Relaxed crystal structures

Sr2IrZn (R3m), relaxed in r2SCAN+rVV10:
{"group": "R3m", "cell": {"a": 4.321, "c": 23.703}, "sites": [["Sr", "3a", 0, 0, 0], ["Sr", "3a", 0, 0, 0.1671], ["Ir", "3a", 0, 0, 0.4168], ["Zn", "3a", 0, 0, 0.7503]]}

Sr2IrZn (Amm2), relaxed in r2SCAN+rVV10:
{"group": "Amm2", "cell": {"a": 4.372, "b": 4.518, "c": 11.061}, "sites": [["Sr", "2a", 0, 0, 0.14], ["Sr", "2b", 0.5, 0, 0.8562], ["Ir", "2a", 0, 0, 0.4448], ["Zn", "2b", 0.5, 0, 0.5501]]}

Sr2PtZn (R3m), relaxed in r2SCAN+rVV10:
{"group": "R3m", "cell": {"a": 4.393, "c": 23.318}, "sites": [["Sr", "3a", 0, 0, 0], ["Sr", "3a", 0, 0, 0.1708], ["Pt", "3a", 0, 0, 0.4184], ["Zn", "3a", 0, 0, 0.7522]]}

K2AuGa (R3m), relaxed in r2SCAN+rVV10:
{"group": "R3m", "cell": {"a": 4.423, "c": 27.241}, "sites": [["K", "3a", 0, 0, 0], ["K", "3a", 0, 0, 0.1739], ["Au", "3a", 0, 0, 0.4202], ["Ga", "3a", 0, 0, 0.7536]]}

Rb4OI (Cmcm), relaxed in r2SCAN+rVV10:
{"group": "Cmcm", "cell": {"a": 5.508, "b": 24.121, "c": 7.805}, "sites": [["Rb", "4a", 0, 0, 0], ["Rb", "4c", 0, 0.4182, 0.25], ["Rb", "8f", 0, 0.1632, 0.5052], ["O", "4c", 0, 0.9139, 0.25], ["I", "4c", 0, 0.5742, 0.25]]}

Rb4OI (P4/nmm), relaxed in r2SCAN+rVV10:
{"group": "P4/nmm", "origin": 2, "cell": {"a": 5.566, "c": 17.34}, "sites": [["Rb", "2c", 0.25, 0.25, 0.1051], ["Rb", "2c", 0.25, 0.25, 0.4161], ["Rb", "4f", 0.75, 0.25, 0.2601], ["O", "2c", 0.25, 0.25, 0.2595], ["I", "2c", 0.25, 0.25, 0.89]]}

Ni5AsSe2 (I4/mmm), relaxed in r2SCAN+rVV10:
{"group": "I4/mmm", "cell": {"a": 3.619, "c": 17.586}, "sites": [["Ni", "2a", 0, 0, 0], ["Ni", "8g", 0, 0.5, 0.0965], ["As", "2b", 0, 0, 0.5], ["Se", "4e", 0, 0, 0.1789]]}

K2AuGa (P4/nmm), relaxed in r2SCAN+rVV10:
{"group": "P4/nmm", "origin": 2, "cell": {"a": 4.76, "c": 12.499}, "sites": [["K", "2c", 0.25, 0.25, 0.8064], ["K", "2c", 0.25, 0.25, 0.3732], ["Au", "2c", 0.25, 0.25, 0.0884], ["Ga", "2a", 0.75, 0.25, 0]]}
